Relaxed crystal structures

CrCo3 (P63/mmc), relaxed in OFR2:
{"group": "P6_3/mmc", "cell": {"a": 4.923, "c": 3.926}, "sites": [["Co", "6h", 0.8345, 0.669, 0.25], ["Cr", "2c", "1/3", "2/3", 0.25]]}
